Relaxed structures: Al0.125Ga0.875As/Al0.0625Ga0.9375As on GaAs(001)

Each layer is strained to the substrate's lattice, and an alloy is one quasirandom cell.

A superlattice of the two layers (6 Al, 48 As and 42 Ga atoms), relaxed in r2SCAN:
96
Lattice="7.9917 0 0 0 7.9917 0 0 0 33.9138" pbc="T T T"
Ga 0 3.997 0.704
Ga 3.996 3.998 0.708
Ga 3.995 7.99 0.708
Al 7.991 7.99 0.707
As 1.996 0 2.12
As 5.995 0.002 2.121
As 1.998 3.996 2.121
As 5.994 3.994 2.122
Ga 1.999 1.998 3.537
Al 5.992 1.997 3.534
Ga 1.999 5.994 3.534
Ga 5.993 5.993 3.532
As 3.997 1.999 4.947
As 7.99 1.998 4.946
As 0 5.994 4.946
As 3.996 5.993 4.947
Ga 0.001 0 6.36
Ga 3.994 0 6.36
Ga 0.001 3.996 6.36
Ga 3.994 3.996 6.36
As 5.994 0 7.772
As 1.998 3.997 7.773
As 5.993 3.996 7.772
As 1.998 7.99 7.774
Ga 1.997 1.999 9.185
Ga 5.994 1.999 9.185
Ga 1.998 5.992 9.185
Ga 5.994 5.993 9.185
As 0 1.996 10.6
As 3.996 1.998 10.598
As 0.001 5.995 10.599
As 3.995 5.994 10.598
Ga 0 3.997 12.009
Ga 3.996 3.997 12.01
Ga 3.995 7.991 12.013
Al 7.99 7.99 12.012
As 1.996 0 13.424
As 5.995 0.002 13.425
As 1.999 3.996 13.423
As 5.993 3.994 13.424
Ga 2 1.999 14.84
Al 5.993 1.999 14.838
Ga 2 5.992 14.837
Ga 5.993 5.992 14.836
As 3.998 1.999 16.251
As 7.99 1.996 16.251
As 0 5.996 16.251
As 3.996 5.993 16.252
Al 0.002 0.001 17.665
Ga 3.995 0 17.667
Ga 0.001 3.996 17.663
Ga 3.994 3.996 17.665
As 5.996 0 19.076
As 1.998 3.997 19.078
As 5.994 3.996 19.077
As 1.996 7.991 19.078
Ga 2 1.998 20.49
Ga 5.992 1.998 20.49
Ga 2 5.994 20.492
Ga 5.992 5.994 20.49
As 0 1.998 21.902
As 3.996 1.999 21.904
As 0 5.994 21.903
As 3.996 5.993 21.904
Ga 0 0 23.315
Ga 3.996 0 23.316
Ga 0 3.996 23.316
Ga 3.996 3.996 23.316
As 1.998 0 24.729
As 5.994 0 24.729
As 1.999 3.996 24.728
As 5.993 3.996 24.728
Ga 1.998 1.999 26.141
Ga 5.994 1.999 26.141
Ga 1.998 5.993 26.141
Ga 5.994 5.993 26.141
As 0 1.996 27.556
As 3.996 1.998 27.555
As 0 5.996 27.556
As 3.996 5.994 27.555
Al 0 0 28.969
Ga 3.996 0 28.97
Ga 0 3.996 28.966
Ga 3.996 3.996 28.967
As 1.997 0 30.381
As 5.995 0 30.381
As 1.999 3.996 30.379
As 5.993 3.996 30.38
Ga 1.999 1.999 31.795
Ga 5.992 1.999 31.795
Ga 2 5.992 31.793
Ga 5.993 5.992 31.794
As 0 1.996 33.209
As 3.996 1.999 33.209
As 0.001 5.995 33.207
As 3.995 5.993 33.208
